Relaxed point defects in Cu2HgGeTeSe3 (Cm)

Each is one defect in a periodic cell, named by the atoms that it adds and removes. Nearby atoms may have rearranged, and its site needn't be the most stable one. Unless it was free, the lattice is the bulk crystal's, which may come from another functional.

Se in place of one Cu atom (Cu11Ge6Hg6Se19Te6, charge +3), relaxed in r2SCAN+rVV10:
48
Lattice="4.0855 -8.2805 -5.6118 4.2225 -8.2805 5.6124 -8.308 -8.2805 -0.0006" pbc="T T T"
Se -1.932 -14.113 -4.407
Se 2.037 -10.257 -4.425
Hg -2.233 -16.39 -3.077
Hg 2.048 -12.472 -2.908
Ge -2.115 -12.291 -2.888
Ge 6.106 -12.305 -2.869
Ge 1.922 -8.403 -2.884
Se -0.007 -16.529 -1.465
Se -3.986 -12.442 -1.375
Se 4.246 -12.443 -1.361
Se 0.073 -8.382 -1.368
Te 3.911 -16.601 -1.252
Te 3.967 -8.279 -1.297
Te -0.171 -4.323 -1.313
Te -0.14 -12.418 -1.223
Te -4.436 -8.263 -1.178
Te -0.217 -20.506 -1.127
Se -0.268 -23.405 -0.087
Cu 4.194 -18.798 -0.003
Cu 0.026 -14.652 -0.013
Cu -4.04 -14.399 -0.009
Cu 4.072 -14.397 -0.029
Cu -4.078 -10.494 -0.008
Cu 4.225 -10.473 -0.036
Cu -3.951 -6.048 0.024
Cu 0.041 -2.182 0.034
Cu 0.106 -18.284 0.099
Cu 0.018 -10.261 0.095
Cu 0.195 -6.481 0.063
Se 2.165 -18.671 1.238
Se -2.034 -18.367 1.174
Se -2.024 -14.584 1.235
Se 2.061 -14.318 1.214
Se -6.166 -10.455 1.193
Se 2.158 -10.519 1.164
Se -2.062 -10.199 1.25
Se -1.913 -6.412 1.191
Se 2.231 -5.923 1.212
Se 6.037 -14.665 1.278
Hg 1.761 -8.197 2.436
Ge -2.148 -16.492 2.694
Ge 2.018 -12.393 2.675
Ge -2.174 -8.275 2.708
Hg 2.013 -16.461 2.805
Hg -2.112 -12.403 2.805
Hg -1.963 -20.388 2.873
Se 4.1 -8.764 3.987
Se 0.188 -12.439 4.218

Se in place of one Cu atom (Cu11Ge6Hg6Se19Te6, charge +1), loosely relaxed in r2SCAN+rVV10:
48
Lattice="4.0855 -8.2805 -5.6118 4.2225 -8.2805 5.6124 -8.308 -8.2805 -0.0006" pbc="T T T"
Se 2.015 -10.158 -4.377
Se -1.811 -14.191 -4.203
Hg -2.26 -16.524 -2.897
Hg 2.003 -12.366 -2.865
Ge 1.838 -8.244 -2.897
Ge -2.21 -12.291 -2.795
Te -0.157 -20.549 -1.353
Se 0.017 -16.61 -1.407
Se -4.112 -12.431 -1.35
Se 4.203 -12.495 -1.31
Se 0.032 -8.328 -1.325
Te 3.866 -8.287 -1.251
Te 3.868 -16.552 -1.205
Te -0.188 -12.415 -1.193
Te -4.434 -8.259 -1.202
Te -0.213 -4.144 -1.243
Cu 4.195 -18.755 0.005
Cu 0.013 -14.668 -0.022
Cu -4.099 -14.388 0.002
Cu -4.132 -10.47 -0.002
Cu 4.219 -10.492 -0.038
Cu 0.088 -6.352 -0.007
Cu -3.942 -6.058 0.028
Cu 0.092 -18.43 0.121
Cu 4.081 -14.398 0.148
Cu 0.047 -10.249 0.085
Cu 0.012 -1.967 0.063
Se -2.027 -18.541 1.174
Se -2.049 -14.687 1.191
Se 6.166 -14.694 1.221
Se -6.197 -10.501 1.227
Se 2.149 -10.528 1.192
Se -2.065 -10.116 1.187
Se 2.141 -6.005 1.193
Se 2.154 -18.725 1.266
Se 2.007 -14.305 1.268
Se -1.941 -6.342 1.256
Hg 1.745 -8.267 2.528
Ge -2.118 -16.637 2.626
Hg -1.953 -12.394 2.582
Hg 6.206 -12.511 2.689
Ge 1.992 -12.393 2.733
Ge -2.181 -8.258 2.718
Ge 1.909 -4.143 2.712
Hg 2.028 -16.5 2.81
Se 4.168 -8.584 3.939
Se 0.137 -12.424 4.254
Se -3.416 -14.748 5.014

Se in place of one Hg atom (Cu12Ge6Hg5Se19Te6, charge +2), relaxed in r2SCAN+rVV10:
48
Lattice="4.0855 -8.2805 -5.6118 4.2225 -8.2805 5.6124 -8.308 -8.2805 -0.0006" pbc="T T T"
Se -2.183 -14.24 -4.434
Se 2.012 -10.184 -4.436
Ge 1.981 -8.274 -2.988
Ge -2.239 -12.381 -2.898
Hg 2.042 -12.403 -2.89
Se -1.865 -16.65 -2.816
Se 4.248 -12.457 -1.371
Se 0.207 -8.322 -1.357
Te -0.187 -20.67 -1.277
Se 0.089 -16.574 -1.26
Te 3.915 -16.543 -1.312
Se -4.077 -12.45 -1.347
Te -0.215 -12.438 -1.291
Te 4.076 -8.283 -1.321
Te -0.193 -4.152 -1.283
Te -4.381 -8.286 -1.22
Cu 0.027 -22.875 -0.058
Cu 4.143 -18.704 -0.009
Cu -4.115 -14.436 0.02
Cu 4.162 -14.393 0.023
Cu -4.212 -10.508 0.037
Cu 4.164 -10.445 -0.038
Cu -0.03 -10.261 0
Cu -0.009 -6.363 -0.046
Cu -4.202 -6.049 0.03
Cu 0.009 -1.973 -0.01
Cu 0.001 -18.526 0.123
Cu 0.014 -14.59 0.056
Se 2.104 -18.756 1.237
Se -2.098 -18.459 1.237
Se -2.057 -14.638 1.248
Se 6.264 -14.638 1.17
Se 2.095 -14.351 1.226
Se -6.273 -10.609 1.191
Se 2.079 -10.538 1.159
Se -2.098 -10.188 1.181
Se -2.07 -6.348 1.168
Se 2.072 -6.08 1.151
Ge -2.143 -8.261 2.624
Hg -2.031 -20.716 2.719
Ge -2.15 -16.551 2.719
Hg -2.002 -12.38 2.745
Ge 2.025 -12.409 2.685
Hg 2.109 -8.306 2.671
Ge 2.015 -4.224 2.711
Hg 2.112 -16.524 2.819
Se -4.018 -16.575 4.237
Se 0.186 -12.394 4.253

Se in place of one Ge atom (Cu12Ge5Hg6Se19Te6, charge +1, atomic moments summing to 0.8 μB), loosely relaxed in r2SCAN+rVV10:
48
Lattice="4.0855 -8.2805 -5.6118 4.2225 -8.2805 5.6124 -8.308 -8.2805 -0.0006" pbc="T T T"
Se -2.093 -14.359 -4.398
Se 2.048 -10.158 -4.429
Hg 2.036 -12.438 -2.987
Ge -2.215 -12.455 -2.918
Ge 1.949 -8.274 -2.924
Hg -2.028 -16.569 -2.832
Se 1.839 -16.571 -2.842
Se -4.094 -12.521 -1.42
Se 4.227 -12.433 -1.402
Se 0.109 -8.316 -1.379
Te -0.199 -20.71 -1.265
Te -0.166 -12.489 -1.306
Te -4.394 -8.306 -1.294
Te 3.965 -8.292 -1.298
Te -0.202 -4.095 -1.258
Se 0.047 -16.567 -1.096
Te 3.927 -16.53 -1.129
Cu -4.116 -10.549 -0.115
Cu 0.083 -6.304 -0.053
Cu 0.083 -22.91 -0.01
Cu 4.197 -18.771 0.017
Cu -4.131 -14.419 0.022
Cu 4.162 -10.481 -0.042
Cu 0.107 -10.311 -0.046
Cu -4.128 -6.1 -0.045
Cu 0.08 -1.931 0.049
Cu -0.014 -18.584 0.141
Cu 4.223 -14.315 0.063
Cu 0.021 -14.559 0.155
Se -2.022 -10.321 0.942
Se -2.011 -6.284 1.028
Se 2.123 -18.813 1.241
Se -2.124 -18.468 1.226
Se 6.306 -14.662 1.179
Se -2.087 -14.637 1.238
Se -6.14 -10.494 1.204
Se 2.135 -10.487 1.229
Se 2.113 -6.034 1.22
Se 2.132 -14.278 1.262
Ge -2.191 -16.545 2.694
Hg 2.093 -16.55 2.736
Ge 1.983 -12.373 2.734
Hg 6.227 -12.435 2.688
Hg -2.103 -12.285 2.655
Ge 2.016 -4.117 2.698
Hg 2.017 -8.245 2.755
Se -4.033 -16.581 4.232
Se 0.1 -12.418 4.218

Te in place of one Cu atom (Cu11Ge6Hg6Se18Te7, charge +3), relaxed in r2SCAN+rVV10:
48
Lattice="4.0855 -8.2805 -5.6118 4.2225 -8.2805 5.6124 -8.308 -8.2805 -0.0006" pbc="T T T"
Se 2.031 -10.182 -4.433
Se -1.841 -14.167 -4.303
Hg -2.152 -16.506 -2.923
Hg 2.021 -12.409 -2.933
Ge -2.144 -12.265 -2.861
Ge 1.863 -8.37 -2.85
Se 0.059 -16.59 -1.403
Se -4.019 -12.431 -1.37
Se 4.223 -12.435 -1.386
Te 3.916 -16.573 -1.262
Se 0.04 -8.381 -1.322
Te 3.93 -8.251 -1.296
Te -0.207 -20.609 -1.173
Te -0.154 -12.426 -1.231
Te -4.442 -8.274 -1.212
Te -0.22 -4.247 -1.248
Cu 4.249 -10.453 -0.09
Cu 4.21 -18.76 -0.02
Cu 0.035 -14.654 -0.037
Cu -4.046 -14.384 -0.007
Cu 4.047 -14.371 -0.041
Cu -4.072 -10.477 -0.013
Cu 0.116 -6.444 0.042
Cu -3.954 -6.07 -0.045
Te -0.08 -23.451 0.127
Cu 0.145 -18.398 0.11
Cu 0.026 -10.288 0.111
Cu 0.056 -2.035 0.051
Se -2.008 -18.4 1.119
Se 2.181 -10.536 1.129
Se 2.2 -18.682 1.244
Se -2.013 -14.599 1.197
Se 2.053 -14.307 1.224
Se -6.142 -10.483 1.21
Se -2.06 -10.203 1.236
Se -1.963 -6.39 1.207
Se 2.19 -5.946 1.154
Se 5.952 -14.589 1.384
Hg 1.699 -8.227 2.37
Ge -2.115 -16.522 2.622
Ge 2.006 -12.382 2.678
Ge -2.166 -8.282 2.696
Ge 1.983 -4.098 2.711
Hg 2.033 -16.463 2.791
Hg -2.066 -12.417 2.761
Hg -2.03 -20.324 2.917
Se 4.117 -8.772 3.825
Se 0.175 -12.412 4.222

Te in place of one Cu atom (Cu11Ge6Hg6Se18Te7, charge +1, atomic moments summing to 1.4 μB), loosely relaxed in r2SCAN+rVV10:
48
Lattice="4.0855 -8.2805 -5.6118 4.2225 -8.2805 5.6124 -8.308 -8.2805 -0.0006" pbc="T T T"
Se 2.003 -10.137 -4.411
Se -1.849 -14.179 -4.117
Ge 1.898 -16.533 -2.872
Hg 1.995 -12.356 -2.896
Ge 1.849 -8.242 -2.897
Ge -2.163 -12.238 -2.791
Hg -2.111 -16.559 -2.714
Se 4.219 -12.442 -1.394
Se -4.075 -12.329 -1.357
Se 0.012 -8.298 -1.368
Se 0.114 -16.604 -1.284
Te 3.871 -8.227 -1.251
Te -0.222 -20.88 -1.216
Te 3.91 -16.525 -1.232
Te -0.162 -12.337 -1.169
Te -4.503 -8.187 -1.223
Te -0.24 -4.176 -1.186
Cu 0.159 -18.65 -0.067
Cu 4.26 -10.453 -0.087
Te 0.508 -24.015 -0.003
Cu 4.173 -18.733 -0.001
Cu 0.053 -14.585 -0.019
Cu -4.028 -14.307 -0.049
Cu -4.127 -10.372 0.006
Cu 0.063 -6.4 0.047
Cu -4.028 -5.983 0.043
Cu 4.129 -14.331 0.076
Cu 0.03 -10.165 0.115
Cu 0.06 -1.866 0.051
Se -1.94 -18.542 1.05
Se 2.171 -10.518 1.142
Se 2.173 -5.893 1.105
Se -2.012 -14.627 1.174
Se -2.071 -10.144 1.24
Se -2.005 -6.359 1.239
Se 2.149 -18.704 1.255
Se 6.172 -14.592 1.27
Se 2.08 -14.264 1.257
Se -6.154 -10.48 1.288
Hg 1.583 -8.143 2.307
Ge -2.101 -16.642 2.494
Hg -2.139 -12.371 2.748
Ge 1.992 -12.352 2.725
Ge 2.023 -4.116 2.743
Hg 1.953 -16.488 2.77
Hg 6.194 -12.344 2.766
Se 4.068 -8.866 3.535
Se 0.121 -12.385 4.223

Te in place of one Cu atom (Cu11Ge6Hg6Se18Te7, charge +2, atomic moments summing to 0.7 μB), loosely relaxed in r2SCAN+rVV10:
48
Lattice="4.0855 -8.2805 -5.6118 4.2225 -8.2805 5.6124 -8.308 -8.2805 -0.0006" pbc="T T T"
Se 2.023 -10.216 -4.436
Se -1.824 -14.191 -4.168
Hg 2.023 -12.424 -2.898
Ge 1.863 -8.393 -2.855
Hg -2.141 -16.604 -2.791
Ge -2.147 -12.228 -2.847
Se 0.092 -16.556 -1.354
Se -4.033 -12.395 -1.37
Se 4.232 -12.42 -1.384
Se 0.017 -8.372 -1.351
Te 3.925 -16.574 -1.265
Te -0.216 -4.293 -1.274
Te -0.245 -20.673 -1.232
Te -0.157 -12.368 -1.216
Te -4.449 -8.251 -1.235
Te 3.898 -8.244 -1.248
Cu 4.241 -10.452 -0.051
Cu 4.192 -18.774 -0.017
Cu 0.116 -18.491 0.004
Cu 0.063 -14.587 -0.027
Cu 4.154 -14.372 -0.029
Cu -4.036 -14.345 -0.013
Cu -4.107 -10.446 -0.001
Cu -4.015 -6.064 -0.009
Cu 0.028 -2.059 -0.007
Cu 0.013 -10.241 0.132
Cu 0.103 -6.472 0.067
Te 0.1 -23.645 0.208
Se -1.992 -18.408 1.108
Se 2.18 -5.886 1.127
Se 2.158 -18.681 1.22
Se -1.998 -14.593 1.177
Se 2.11 -14.275 1.185
Se -6.187 -10.453 1.186
Se 2.162 -10.512 1.155
Se -2.081 -10.175 1.243
Se -1.985 -6.381 1.21
Se 6.107 -14.646 1.343
Hg 1.692 -8.149 2.353
Ge -2.134 -16.525 2.599
Hg 2.013 -16.445 2.741
Ge 1.997 -12.377 2.682
Ge -2.175 -8.266 2.709
Ge 1.99 -4.049 2.701
Hg -2.108 -12.398 2.764
Hg -2.043 -20.359 2.875
Se 4.092 -8.781 3.752
Se 0.152 -12.426 4.215

Te in place of one Hg atom (Cu12Ge6Hg5Se18Te7, charge +2), loosely relaxed in r2SCAN+rVV10:
48
Lattice="4.0855 -8.2805 -5.6118 4.2225 -8.2805 5.6124 -8.308 -8.2805 -0.0006" pbc="T T T"
Se -2.18 -14.059 -4.472
Se 2.007 -10.188 -4.417
Te -1.839 -16.479 -3.165
Ge 1.962 -8.273 -2.973
Hg 2.039 -12.396 -2.877
Ge -2.242 -12.262 -2.846
Se 4.241 -12.475 -1.359
Se 0.182 -8.345 -1.353
Te 4.089 -8.297 -1.356
Te -0.212 -20.678 -1.29
Se 0.107 -16.588 -1.279
Te 3.95 -16.561 -1.283
Se -4.08 -12.454 -1.326
Te -0.212 -12.436 -1.264
Te -0.212 -4.18 -1.285
Te -4.39 -8.298 -1.217
Cu 0.005 -22.873 -0.045
Cu 4.155 -18.735 -0.002
Cu -4.113 -14.465 0.011
Cu 4.172 -14.405 0.033
Cu -4.197 -10.505 0.044
Cu 4.172 -10.451 -0.046
Cu -0.023 -10.271 0.034
Cu -0.006 -6.383 -0.044
Cu -4.154 -6.089 0.04
Cu -0.027 -2.006 -0.016
Cu -0.029 -18.532 0.116
Cu 0.012 -14.613 0.058
Se 2.094 -18.689 1.228
Se -2.057 -14.649 1.249
Se 6.268 -14.632 1.193
Se 2.093 -14.329 1.213
Se -6.289 -10.693 1.181
Se 2.099 -10.527 1.163
Se -2.099 -10.189 1.202
Se -2.052 -6.355 1.198
Se 2.079 -6.127 1.155
Se -2.106 -18.46 1.254
Hg -2.04 -20.701 2.746
Ge -2.166 -16.55 2.731
Ge 2.022 -12.407 2.68
Ge -2.102 -8.27 2.654
Hg 2.131 -8.327 2.696
Ge 1.994 -4.283 2.717
Hg 2.096 -16.478 2.817
Hg -2.014 -12.397 2.753
Se 0.185 -12.423 4.248
Se -4.008 -16.587 4.279

Te in place of one Hg atom (Cu12Ge6Hg5Se18Te7, charge +1, atomic moments summing to 0.7 μB), loosely relaxed in r2SCAN+rVV10:
48
Lattice="4.0855 -8.2805 -5.6118 4.2225 -8.2805 5.6124 -8.308 -8.2805 -0.0006" pbc="T T T"
Se -2.17 -14.083 -4.489
Se 1.985 -10.173 -4.387
Te -1.592 -16.468 -3.211
Hg 2.031 -12.385 -2.876
Ge -2.259 -12.289 -2.869
Ge 1.919 -8.274 -2.897
Se 0.071 -8.333 -1.361
Te 4.009 -8.303 -1.375
Te -0.235 -20.707 -1.294
Se 0.216 -16.597 -1.252
Te 4.013 -16.559 -1.278
Se -4.088 -12.46 -1.334
Se 4.222 -12.475 -1.347
Te -0.227 -12.43 -1.274
Te -0.222 -4.158 -1.263
Te -4.396 -8.292 -1.234
Cu 4.165 -10.45 -0.062
Cu -0.018 -22.896 -0.019
Cu 4.152 -18.736 0.006
Cu -4.12 -14.469 -0.01
Cu 4.167 -14.403 0.045
Cu -4.17 -10.508 0.021
Cu -0.014 -10.265 0.037
Cu 0.013 -6.37 -0.029
Cu -4.114 -6.076 0.026
Cu -0.029 -1.994 0.041
Cu -0.052 -18.566 0.099
Cu 0.005 -14.6 0.05
Se 2.074 -18.711 1.207
Se -2.124 -18.462 1.24
Se -2.065 -14.666 1.229
Se 6.244 -14.647 1.228
Se 2.08 -14.306 1.21
Se -6.263 -10.659 1.201
Se 2.101 -10.526 1.159
Se -2.092 -10.19 1.216
Se -2.039 -6.358 1.214
Se 2.095 -6.104 1.155
Ge -2.169 -16.559 2.726
Hg -2.041 -12.424 2.74
Ge 2.012 -12.391 2.686
Hg 6.251 -12.414 2.744
Ge -2.046 -8.276 2.681
Hg 2.151 -8.317 2.67
Ge 1.963 -4.266 2.718
Hg 2.063 -16.483 2.774
Se 0.17 -12.414 4.238
Se -4.01 -16.6 4.279

Te in place of one Ge atom (Cu12Ge5Hg6Se18Te7, charge +2), loosely relaxed in r2SCAN+rVV10:
48
Lattice="4.0855 -8.2805 -5.6118 4.2225 -8.2805 5.6124 -8.308 -8.2805 -0.0006" pbc="T T T"
Se -2.081 -14.356 -4.411
Se 2.056 -10.148 -4.437
Hg -2.115 -16.57 -2.869
Te 1.784 -16.561 -2.917
Ge -2.211 -12.449 -2.935
Hg 2.035 -12.354 -2.931
Ge 1.945 -8.277 -2.918
Se -4.084 -12.533 -1.439
Se 4.241 -12.434 -1.398
Se 0.096 -8.322 -1.39
Te -0.174 -12.506 -1.291
Te -4.383 -8.304 -1.279
Te 3.942 -8.299 -1.274
Te -0.214 -4.082 -1.259
Te -0.214 -20.715 -1.247
Te 3.99 -16.53 -1.128
Se -0.075 -16.594 -1.037
Cu -4.088 -10.566 -0.129
Cu 0.156 -10.316 -0.067
Cu 0.121 -6.299 -0.098
Cu -4.117 -6.085 -0.05
Cu 0.073 -22.917 0.001
Cu 4.202 -18.771 0.016
Cu -4.128 -14.416 0.019
Cu 4.176 -10.492 -0.034
Cu 4.229 -14.314 0.063
Cu 0.093 -1.937 0.056
Cu -0.053 -18.613 0.183
Cu 0.011 -14.569 0.172
Se -1.979 -10.37 0.916
Se -1.972 -6.186 0.988
Se 2.121 -18.805 1.224
Se 6.299 -14.668 1.185
Se -2.1 -14.636 1.25
Se 2.135 -14.281 1.245
Se -6.113 -10.498 1.195
Se 2.152 -10.485 1.239
Se 2.117 -6.02 1.212
Se -2.146 -18.477 1.27
Ge -2.187 -16.538 2.719
Hg 2.077 -16.545 2.722
Hg 6.229 -12.46 2.705
Ge 1.974 -12.381 2.723
Hg -2.127 -12.328 2.698
Hg 2.069 -8.233 2.723
Ge 2.02 -4.113 2.695
Se -4.023 -16.582 4.249
Se 0.096 -12.407 4.207

Te in place of one Ge atom (Cu12Ge5Hg6Se18Te7, charge +1, atomic moments summing to 0.8 μB), loosely relaxed in r2SCAN+rVV10:
48
Lattice="4.0855 -8.2805 -5.6118 4.2225 -8.2805 5.6124 -8.308 -8.2805 -0.0006" pbc="T T T"
Se -2.075 -14.359 -4.405
Se 2.051 -10.145 -4.435
Hg 2.057 -12.373 -2.953
Ge -2.206 -12.461 -2.92
Ge 1.947 -8.27 -2.926
Hg -2.094 -16.559 -2.837
Se -4.086 -12.532 -1.425
Se 4.238 -12.435 -1.393
Se 0.104 -8.318 -1.392
Te -0.21 -20.707 -1.251
Te -0.154 -12.521 -1.318
Te -4.382 -8.297 -1.286
Te 3.933 -8.301 -1.275
Te -0.193 -4.071 -1.267
Te 3.954 -16.53 -1.14
Se -0.085 -16.58 -1.003
Cu -4.113 -10.55 -0.133
Cu 0.152 -10.327 -0.094
Cu 0.122 -6.298 -0.105
Cu -4.12 -6.077 -0.058
Cu 0.097 -22.903 -0.006
Cu 4.193 -18.766 0.02
Cu -4.137 -14.42 0.028
Cu 4.169 -10.491 -0.031
Cu 4.227 -14.316 0.07
Cu 0.091 -1.926 0.065
Cu -0.038 -18.616 0.184
Cu 0.019 -14.549 0.198
Se -1.982 -10.412 0.895
Se -1.973 -6.171 0.974
Se 2.117 -18.821 1.236
Se 6.314 -14.663 1.178
Se -6.122 -10.489 1.208
Se 2.138 -10.483 1.226
Se 2.109 -6.028 1.215
Se -2.144 -18.48 1.261
Se -2.103 -14.644 1.256
Se 2.139 -14.278 1.263
Ge -2.188 -16.552 2.715
Hg 2.088 -16.555 2.727
Hg 6.238 -12.457 2.698
Ge 1.99 -12.37 2.729
Hg -2.121 -12.336 2.688
Te -2.338 -8.293 2.676
Hg 2.053 -8.244 2.741
Ge 2.02 -4.117 2.697
Se -4.023 -16.577 4.25
Se 0.1 -12.398 4.204

Cu in place of one Se atom (Cu13Ge6Hg6Se17Te6, charge +1), loosely relaxed in r2SCAN+rVV10:
48
Lattice="4.0855 -8.2805 -5.6118 4.2225 -8.2805 5.6124 -8.308 -8.2805 -0.0006" pbc="T T T"
Se 1.994 -10.19 -4.413
Se -2.121 -14.482 -4.203
Ge -2.311 -12.436 -2.983
Hg 2.06 -12.454 -2.926
Ge 2.011 -8.267 -2.946
Hg -1.075 -16.588 -1.866
Te -4.125 -16.558 -1.49
Se 4.254 -12.413 -1.386
Se 0.13 -8.317 -1.428
Te -0.189 -20.669 -1.279
Te 3.893 -16.551 -1.332
Se -4.091 -12.462 -1.346
Te -0.251 -12.509 -1.348
Te -4.377 -8.311 -1.284
Te -0.243 -4.057 -1.281
Cu 1.31 -16.639 -0.673
Cu 0.03 -6.299 -0.15
Cu 4.206 -18.748 -0.081
Cu 4.108 -10.386 -0.09
Cu 0.05 -10.315 -0.106
Cu -0.07 -14.655 0.041
Cu -4.208 -14.486 -0.038
Cu 4.214 -14.378 -0.044
Cu -4.218 -10.516 0.033
Cu 0.108 -22.856 0.09
Cu -0.168 -18.499 0.059
Cu -4.233 -6.131 0.058
Cu 0.082 -1.914 0.162
Se 2.041 -18.708 1.071
Se 2.075 -14.329 1.124
Se -2.053 -10.201 1.086
Se -2.052 -6.366 1.108
Se -2.126 -14.653 1.229
Se 6.253 -14.637 1.171
Se 2.078 -10.486 1.172
Se 2.053 -6.016 1.171
Se -2.194 -18.449 1.267
Se -6.166 -10.35 1.408
Ge -2.289 -8.284 2.546
Hg 2.217 -8.237 2.641
Ge -2.202 -16.54 2.745
Hg 2.096 -16.536 2.728
Ge 1.95 -12.392 2.678
Hg -2.049 -12.342 2.685
Ge 2.013 -4.092 2.666
Hg 6.259 -12.453 2.754
Se 0.115 -12.479 4.249
Se -4.029 -16.552 4.326

Cu in place of one Se atom (Cu13Ge6Hg6Se17Te6, charge -1), loosely relaxed in r2SCAN+rVV10:
48
Lattice="4.0855 -8.2805 -5.6118 4.2225 -8.2805 5.6124 -8.308 -8.2805 -0.0006" pbc="T T T"
Cu -1.922 -13.836 -5.117
Se 2.038 -10.2 -4.337
Hg -2.685 -15.766 -3.631
Ge -2.193 -12.418 -3.2
Ge 1.908 -16.642 -2.828
Hg 2.063 -12.425 -2.79
Ge 1.95 -8.306 -2.835
Hg 2.018 -4.104 -2.72
Se -0.127 -16.58 -1.622
Se -3.961 -12.476 -1.452
Te -0.27 -12.447 -1.356
Se 0.068 -8.284 -1.353
Se 4.309 -12.55 -1.343
Te 4.079 -8.35 -1.336
Te -0.326 -4.16 -1.304
Te 3.979 -16.653 -1.23
Te -0.147 -20.75 -1.109
Te -4.48 -8.451 -1.11
Cu 0.072 -14.701 -0.14
Cu -4.018 -14.431 -0.059
Cu 4.349 -10.534 -0.069
Cu -3.674 -6.347 -0.131
Cu -0.056 -23.052 -0.016
Cu 0.039 -18.381 -0.047
Cu 0.07 -10.275 -0.022
Cu 0.149 -6.311 0.001
Cu 4.195 -14.468 0.081
Cu 0.098 -2.092 0.134
Cu -4.128 -10.672 0.15
Cu 4.069 -18.713 0.264
Se 2.237 -10.451 1.004
Se -1.96 -14.647 1.209
Se 2.061 -14.251 1.179
Se -1.995 -10.251 1.237
Se 2.228 -6.078 1.2
Se -2 -18.457 1.255
Se 6.261 -14.664 1.305
Se -1.851 -6.444 1.325
Se 1.979 -18.486 1.395
Se -6.156 -10.538 1.401
Hg 2.041 -8.356 2.621
Ge -2.206 -16.543 2.72
Ge 1.727 -12.255 2.703
Ge 2.087 -4.225 2.736
Hg -2.034 -12.462 2.767
Hg 1.962 -16.225 2.882
Se 4.243 -8.438 4.269
Se -0.195 -12.547 4.769

Cu in place of one Se atom (Cu13Ge6Hg6Se17Te6, charge -3), loosely relaxed in r2SCAN+rVV10:
48
Lattice="4.0855 -8.2805 -5.6118 4.2225 -8.2805 5.6124 -8.308 -8.2805 -0.0006" pbc="T T T"
Cu -2.241 -13.575 -5.14
Se 2.052 -10.194 -4.308
Hg -2.219 -15.716 -3.748
Ge -2.441 -12.3 -3.184
Hg 2.009 -12.476 -2.776
Ge 2.039 -8.271 -2.835
Hg 1.975 -4.067 -2.589
Se -0.064 -16.608 -1.57
Te -4.052 -16.549 -1.499
Te -0.375 -12.461 -1.422
Se 4.331 -12.547 -1.4
Se -4.049 -12.445 -1.289
Te -4.292 -8.521 -1.278
Se 0.137 -8.274 -1.345
Te -0.443 -4.16 -1.341
Te 4.054 -16.733 -1.228
Te -0.062 -20.745 -1.123
Cu 4.394 -10.461 -0.218
Cu -0.139 -23.079 -0.059
Cu 0.043 -14.689 -0.142
Cu 0.037 -10.316 -0.068
Cu 0.043 -18.393 0.015
Cu -4.059 -14.489 -0.014
Cu 4.225 -14.492 0.004
Cu 0.005 -6.299 0.011
Cu 0.088 -2.119 0.119
Cu -4.127 -10.622 0.238
Cu 4.095 -18.803 0.309
Cu -4.228 -6.613 0.34
Se 2.278 -10.408 0.871
Se 2.085 -14.146 1.042
Se -2.022 -18.506 1.24
Se -1.971 -14.66 1.249
Se 2.15 -6.103 1.176
Se 6.254 -14.621 1.318
Se -1.974 -10.304 1.29
Se -2.021 -6.515 1.318
Se 2.019 -18.35 1.389
Se -6.187 -10.53 1.416
Ge 1.587 -12.151 2.569
Hg 2.093 -8.415 2.565
Ge -2.114 -16.596 2.723
Ge 2.129 -4.24 2.708
Hg 2.149 -16.063 2.775
Ge -2.119 -8.395 2.819
Hg -1.747 -12.485 2.897
Se -4.009 -16.737 4.25
Se -0.126 -12.733 4.983

Cu in place of one Se atom (Cu13Ge6Hg6Se17Te6, charge -2, atomic moments summing to 0.8 μB), loosely relaxed in r2SCAN+rVV10:
48
Lattice="4.0855 -8.2805 -5.6118 4.2225 -8.2805 5.6124 -8.308 -8.2805 -0.0006" pbc="T T T"
Cu -1.987 -13.812 -5.086
Se 2.036 -10.196 -4.338
Hg -2.684 -15.778 -3.682
Ge -2.24 -12.4 -3.177
Ge 1.917 -16.636 -2.826
Hg 2.041 -12.425 -2.781
Ge 1.969 -8.296 -2.832
Hg 2.022 -4.1 -2.685
Se -0.123 -16.579 -1.635
Se -3.984 -12.473 -1.39
Te 4.112 -8.34 -1.357
Se 4.307 -12.552 -1.348
Te -0.282 -12.442 -1.34
Se 0.084 -8.279 -1.35
Te -0.343 -4.148 -1.319
Te 3.988 -16.666 -1.232
Te -4.425 -8.501 -1.156
Te -0.14 -20.757 -1.132
Cu 0.04 -18.383 -0.064
Cu 0.073 -14.718 -0.145
Cu 4.394 -10.524 -0.09
Cu -3.726 -6.398 -0.087
Cu -0.063 -23.053 -0.024
Cu -4.013 -14.45 -0.036
Cu 0.07 -10.277 -0.02
Cu 0.142 -6.295 -0.008
Cu 4.194 -14.476 0.078
Cu 0.095 -2.087 0.129
Cu -4.126 -10.68 0.194
Cu 4.069 -18.725 0.275
Se 2.266 -10.438 0.968
Se -1.948 -14.664 1.217
Se 2.065 -14.224 1.15
Se -1.987 -10.25 1.247
Se 2.223 -6.073 1.2
Se -1.981 -18.468 1.255
Se 6.258 -14.655 1.304
Se -1.862 -6.442 1.322
Se 1.974 -18.455 1.384
Se -6.168 -10.523 1.418
Hg 2.04 -8.372 2.589
Ge -2.179 -16.562 2.73
Ge 1.669 -12.209 2.678
Ge 2.084 -4.217 2.737
Hg 2.001 -16.192 2.849
Hg -1.98 -12.47 2.775
Se 4.245 -8.438 4.245
Se -0.247 -12.597 4.845
